Relaxed structures: P63/mmc Co(0001) on F-43m CdS(110)

10 cells of Co(0001) on 2 of CdS(110), with [1-100] along [1-10]; the film is strained by −3.0% and −4.9% in the plane and +4.3% along its normal. The learned potential PET-MAD placed the film on the substrate, for up to three pairs of terminations. DFT then relaxed up to 6 Å on each side of the interface, with the rest of the substrate held and the rest of the film rigid, and the same atoms of each slab alone.

The strained slab of P63/mmc Co(0001) alone (Co60), relaxed in r2SCAN+rVV10:
60
Lattice="4.1451 0 0 0 11.7241 0 0 0 24" pbc="T T F"
Co 3.083 0.837 6.936
Co 1.011 2.01 6.936
Co 3.083 3.182 6.936
Co 1.011 4.355 6.936
Co 3.083 5.527 6.936
Co 1.011 6.699 6.936
Co 3.083 7.872 6.936
Co 1.011 9.044 6.936
Co 3.083 10.217 6.936
Co 1.011 11.389 6.936
Co 1.724 0.837 8.92
Co 3.797 2.01 8.92
Co 1.724 3.182 8.92
Co 3.797 4.354 8.92
Co 1.724 5.527 8.92
Co 3.797 6.699 8.92
Co 1.724 7.872 8.92
Co 3.797 9.044 8.92
Co 1.724 10.216 8.92
Co 3.797 11.389 8.92
Co 3.071 0.837 11.016
Co 0.999 2.01 11.016
Co 3.071 3.182 11.016
Co 0.999 4.354 11.016
Co 3.071 5.527 11.016
Co 0.999 6.699 11.016
Co 3.071 7.872 11.016
Co 0.999 9.044 11.016
Co 3.071 10.216 11.016
Co 0.999 11.389 11.016
Co 1.707 0.837 13.044
Co 3.78 2.01 13.044
Co 1.707 3.182 13.044
Co 3.78 4.354 13.044
Co 1.707 5.527 13.044
Co 3.78 6.699 13.044
Co 1.707 7.872 13.044
Co 3.78 9.044 13.044
Co 1.707 10.216 13.044
Co 3.78 11.389 13.044
Co 3.089 0.837 15.132
Co 1.016 2.01 15.132
Co 3.089 3.182 15.132
Co 1.016 4.354 15.132
Co 3.089 5.527 15.132
Co 1.016 6.699 15.132
Co 3.089 7.872 15.132
Co 1.016 9.044 15.132
Co 3.089 10.216 15.132
Co 1.016 11.389 15.132
Co 1.707 0.837 17.22
Co 3.78 2.01 17.22
Co 1.707 3.182 17.22
Co 3.78 4.354 17.22
Co 1.707 5.527 17.22
Co 3.78 6.699 17.22
Co 1.707 7.872 17.22
Co 3.78 9.044 17.22
Co 1.707 10.216 17.22
Co 3.78 11.389 17.22
